Relaxed surfaces of VTi4Si3 (P-31m)

Miller indices refer to the conventional cell with roughly a = 7.3 Å, c = 5.0 Å. A slab's termination, or an adsorbate's site, needn't be the most stable one. Unless it was free, the lattice is the bulk crystal's, which may come from another functional.

A (0001) slab (18 Si, 24 Ti and 6 V atoms, net moment 0.9 μB), relaxed in r2SCAN with the first 16 atoms held:
48
Lattice="7.3762 0 0 -3.6881 6.388 0 0 0 28.4894" pbc="T T F"
Ti 3.688 2.129 12.363
Ti 0 4.259 12.363
Ti 5.55 0 13.612
Ti 0.913 1.582 13.612
Ti -2.775 4.806 13.612
Si 2.924 0 13.68
Si -1.462 2.532 13.68
Si 2.226 3.856 13.68
V 3.688 2.129 14.869
V 0 4.259 14.869
Ti 1.827 0 16.127
Si 4.452 0 16.059
Ti -0.913 1.582 16.127
Si 1.462 2.532 16.059
Si -2.226 3.856 16.059
Ti 2.775 4.806 16.127
Ti 3.688 2.129 7.378
Ti 0 4.259 7.378
Si 2.93 0 8.595
Si -1.465 2.537 8.595
Si 2.223 3.851 8.595
Ti 5.534 0 8.705
Ti 0.921 1.596 8.705
Ti -2.767 4.792 8.705
V 3.688 2.129 9.806
V 0 4.259 9.806
Ti 1.828 0 11.106
Si 4.448 0 11.071
Ti -0.914 1.583 11.106
Si 1.464 2.536 11.071
Si -2.224 3.852 11.071
Ti 2.774 4.805 11.106
Ti 3.688 2.129 17.38
Ti 0 4.259 17.38
Ti 5.569 0 18.593
Ti 0.903 1.565 18.593
Ti -2.785 4.823 18.593
Si 2.949 0 18.693
Si -1.474 2.554 18.693
Si 2.214 3.834 18.693
V 3.688 2.129 19.997
V 0 4.259 19.997
Ti 1.764 0 20.988
Si 4.418 0 21.037
Ti -0.882 1.527 20.988
Si 1.479 2.561 21.037
Si -2.209 3.826 21.037
Ti 2.806 4.861 20.988

A (0001) slab (18 Si, 24 Ti and 6 V atoms, net moment 0.3 μB), relaxed in r2SCAN:
48
Lattice="7.3762 0 0 -3.6881 6.388 0 0 0 29.7387" pbc="T T F"
Ti 3.688 2.129 7.419
Si -1.459 2.558 8.634
Si 2.203 3.845 8.634
Si -0.743 6.373 8.634
Ti 5.565 0.021 8.733
Ti 0.924 1.558 8.733
Ti 4.576 4.809 8.733
V 0 4.259 9.74
V 3.688 2.129 9.835
Ti 1.819 0.005 11.112
Ti 6.462 1.573 11.112
Si 1.46 2.548 11.065
Si -2.212 3.85 11.065
Ti 2.783 4.81 11.112
Si 0.752 6.378 11.065
Ti 3.688 2.129 12.363
Ti 0 4.259 12.357
Ti 5.551 0 13.601
Ti 0.912 1.58 13.601
Ti -2.776 4.808 13.601
Si -1.461 2.534 13.684
Si 2.224 3.856 13.684
Si -0.763 6.386 13.684
V 3.688 2.129 14.872
V 0 4.259 14.866
Ti 1.825 0 16.137
Si 4.451 0.002 16.055
Ti -0.912 1.58 16.137
Si 1.464 2.532 16.055
Si 5.149 3.854 16.055
Ti 2.776 4.808 16.137
Ti 3.688 2.129 17.382
Ti 0 4.259 17.375
Ti 0.905 1.578 18.627
Ti -2.774 4.815 18.627
Ti 1.869 6.383 18.627
Si 2.936 0.01 18.674
Si 5.9 2.538 18.674
Si 2.228 3.84 18.674
V 0 4.259 19.904
V 3.688 2.129 19.998
Ti -0.888 1.579 21.005
Ti 2.765 4.83 21.005
Ti -1.877 6.367 21.005
Si 4.431 0.015 21.104
Si 1.486 2.543 21.104
Si 5.147 3.83 21.104
Ti 0 4.259 22.319

A (10-10) slab (12 Si, 16 Ti and 4 V atoms, net moment 5.2 μB), relaxed in r2SCAN with the first 12 atoms held:
32
Lattice="5.0129 0 0 0 7.3762 0 0 0 25.894" pbc="T T F"
Si 1.189 2.226 11.206
Si 3.824 5.15 11.206
V 0 0 11.609
Ti 2.506 0 11.609
Ti 3.756 2.775 12.156
Ti 1.257 4.601 12.156
Si 3.824 0.764 13.738
Ti 1.257 1.861 13.738
Ti 3.756 5.515 13.738
Si 1.189 6.612 13.738
Ti 3.756 2.775 15.32
Ti 1.257 4.601 15.32
Si 1.105 2.961 7.335
Si 3.908 4.415 7.335
Ti 3.692 1.823 7.437
Ti 1.321 5.553 7.437
Ti 1.254 0.927 8.909
Ti 3.759 6.449 8.909
V 0 3.688 9.507
Ti 2.506 3.688 9.459
Si 3.827 1.453 9.89
Si 1.186 5.924 9.89
V 0 0 15.888
Ti 2.506 0 15.89
Si 1.209 2.235 16.235
Si 3.804 5.141 16.235
Si 3.82 1.465 17.683
Si 1.193 5.911 17.683
V 0 3.688 17.908
Ti 2.506 3.688 17.972
Ti 1.292 0.935 18.439
Ti 3.721 6.441 18.439

A (11-22) slab (30 Si, 40 Ti and 10 V atoms, net moment 15 μB), relaxed in r2SCAN:
80
Lattice="8.9184 0 0 0 12.7759 0 0 0 24.1007" pbc="T T F"
Si 7.447 0 7.411
Ti 2.842 1.53 7.577
Ti 2.842 11.246 7.577
Si 6.743 3.826 7.729
Si 6.743 8.95 7.729
V 8.595 2.19 7.863
Ti 4.226 4.26 7.884
Ti 4.226 8.516 7.884
V 8.595 10.586 7.863
Si 1.66 3.83 7.989
Si 1.66 8.946 7.989
Ti 6.483 6.388 8.05
Si 0.919 0 8.244
Ti 1.873 6.388 8.345
Ti 5.687 1.559 8.47
Ti 5.687 11.217 8.47
Ti 8.606 4.783 9.427
Si 4.303 6.388 9.399
Ti 8.606 7.992 9.427
Si 3.758 2.529 9.812
Si 3.758 10.247 9.812
Ti 1.163 2.079 9.927
Ti 1.163 10.697 9.927
Ti 3.403 0 9.956
Ti 7.85 0 10.031
V 5.598 4.272 9.978
V 5.598 8.504 9.978
Si 7.501 2.537 10.141
Si 7.501 10.239 10.141
Ti 2.645 4.774 10.502
Ti 2.645 8.002 10.502
Si 6.949 6.388 10.584
Si 1.293 0 11.508
Ti 5.591 1.573 11.54
Ti 5.591 11.203 11.54
Si 0.693 3.839 11.845
Si 0.693 8.937 11.845
Ti 0.412 6.388 12.002
V 2.585 2.126 12.05
Ti 7.044 4.249 12.05
Ti 4.759 6.388 12.099
Ti 7.044 8.527 12.05
V 2.585 10.65 12.05
Si 4.477 3.839 12.256
Si 4.477 8.937 12.256
Si 3.877 0 12.592
Ti 8.498 1.573 12.561
Ti 8.498 11.203 12.561
Si 7.14 6.388 13.517
Ti 2.525 4.774 13.598
Ti 2.525 8.002 13.598
Si 6.587 2.537 13.96
Si 6.587 10.239 13.96
Ti 1.767 0 14.145
Ti 6.238 0 14.07
V 8.491 4.272 14.123
V 8.491 8.504 14.123
Ti 4.007 2.079 14.173
Ti 4.007 10.697 14.173
Si 1.412 2.529 14.288
Si 1.412 10.247 14.288
Ti 5.482 4.783 14.674
Si 0.867 6.388 14.701
Ti 5.482 7.992 14.674
Ti 8.401 1.559 15.631
Ti 8.401 11.217 15.631
Ti 3.297 6.388 15.756
Si 4.251 0 15.857
Si 3.51 3.83 16.112
Ti 7.606 6.388 16.05
Si 3.51 8.946 16.112
V 5.493 2.19 16.238
Ti 0.944 4.26 16.216
Ti 0.944 8.516 16.216
V 5.493 10.586 16.238
Si 7.346 3.826 16.371
Si 7.346 8.95 16.371
Ti 2.328 1.53 16.523
Ti 2.328 11.246 16.523
Si 6.641 0 16.69

A (10-11) slab (18 Si, 24 Ti and 6 V atoms, net moment 2.6 μB), relaxed in r2SCAN:
48
Lattice="7.3762 0 0 3.6881 8.12 0 0 0 26.5556" pbc="T T F"
Ti 0.837 1.113 7.572
Si 5.819 0.352 8.046
Ti 3.648 6.374 7.982
Si 4.33 3.9 8.328
Ti 1.76 3.866 8.487
V 3.621 1.434 8.619
Si 5.901 7.472 8.768
Ti 6.437 2.639 9.329
Ti 8.294 6.638 9.425
Si 1.436 1.836 9.927
V 3.682 7.846 9.98
Si 2.957 5.43 10.325
Ti 5.582 5.398 10.251
Si 5.155 0.787 10.65
Ti 3.677 2.932 10.661
Ti 2.784 0.088 11.325
Ti 8.299 4.182 11.288
Si 5.919 3.466 11.922
Ti 7.358 1.268 11.988
Si 4.467 6.896 12.21
Ti 9.21 6.973 12.296
V 3.697 4.503 12.611
Si 2.212 2.421 12.758
Ti 4.592 1.632 13.281
Ti 6.473 5.721 13.275
Si 8.853 4.932 13.797
V 7.367 2.85 13.945
Ti 1.854 0.38 14.26
Si 6.597 0.458 14.346
Si 5.145 3.887 14.633
Ti 3.706 6.086 14.568
Ti 8.281 7.265 15.231
Ti 2.766 3.171 15.268
Ti 7.387 4.421 15.894
Si 5.909 6.566 15.906
Si 8.107 1.923 16.231
Ti 5.482 1.955 16.304
Si 9.629 5.517 16.628
V 3.694 7.627 16.575
Ti 2.771 0.715 17.131
Ti 4.628 4.715 17.227
Si 8.851 8.002 17.787
V 7.443 5.92 17.936
Ti 1.929 3.487 18.068
Si 6.735 3.454 18.227
Si 5.245 7.001 18.51
Ti 7.416 0.979 18.574
Ti 2.851 6.241 18.984

A (10-12) slab (30 Si, 40 Ti and 10 V atoms, net moment 8 μB), relaxed in r2SCAN:
80
Lattice="7.3762 0 0 0 13.7242 0 0 0 26.0019" pbc="T T F"
Si 5.87 3.766 7.543
Si 5.124 10.565 7.516
V 0.142 5.636 7.94
Ti 3.579 12.572 7.914
Ti 0.746 2.749 8.072
Ti 2.917 9.582 8.123
Si 0.807 8.153 8.224
Si 2.891 1.341 8.286
Ti 5.482 1.411 8.458
Ti 5.584 8.265 8.465
Ti 0.054 10.619 8.613
V 3.624 3.728 8.655
Si 5.132 5.786 8.94
Ti 0.905 13.63 9.028
Ti 2.764 6.724 9.051
Si 5.896 12.693 9.192
Si 1.465 4.586 9.748
Si 2.218 11.512 9.805
Ti 4.604 10.625 10.148
Ti 6.454 3.767 10.155
V 3.701 13.548 10.23
Ti 7.323 6.672 10.256
Ti 1.84 2.249 10.683
Si 4.445 2.269 10.659
Ti 1.852 9.125 10.687
Si 6.623 9.175 10.72
Ti 3.731 4.746 11.028
V 7.366 11.585 11.009
Ti 6.481 0.817 11.21
Ti 4.592 7.67 11.182
Si 1.474 13.616 11.564
Si 2.22 6.797 11.666
Si 5.157 12.416 12.018
Si 5.911 5.608 12.185
Ti 0.907 4.662 12.439
Ti 2.783 11.526 12.439
Ti 3.694 0.755 12.62
V 0.003 7.63 12.607
Si 0.752 10.048 12.948
Ti 5.551 3.202 13
Ti 5.514 10.068 13.001
Si 2.936 3.222 13.054
V 3.686 5.64 13.395
Ti 7.37 12.515 13.381
Ti 0.905 1.744 13.563
Ti 2.781 8.609 13.563
Si 5.153 7.663 13.817
Si 5.907 0.855 13.983
Si 1.468 6.474 14.335
Si 2.214 13.379 14.438
Ti 6.472 5.601 14.819
Ti 4.583 12.453 14.791
V 3.698 1.685 14.993
Ti 7.334 8.525 14.974
Ti 1.836 4.146 15.315
Si 4.441 4.096 15.282
Ti 1.848 11.022 15.318
Si 6.619 11.002 15.343
Ti 3.741 6.599 15.746
Ti 4.61 9.503 15.847
V 7.363 13.447 15.772
Ti 6.46 2.646 15.854
Si 1.47 1.759 16.197
Si 2.223 8.685 16.254
Si 5.168 0.577 16.81
Ti 0.924 6.547 16.951
Ti 2.783 13.365 16.974
Si 5.933 7.485 17.062
V 0.064 9.543 17.347
Ti 3.634 2.652 17.389
Ti 5.48 5.005 17.537
Ti 5.582 11.86 17.544
Si 0.797 11.93 17.716
Si 2.881 5.118 17.778
Ti 0.772 3.689 17.879
Ti 2.942 10.521 17.93
Ti 0.109 0.699 18.087
V 3.546 7.634 18.062
Si 5.94 2.706 18.486
Si 5.194 9.505 18.459
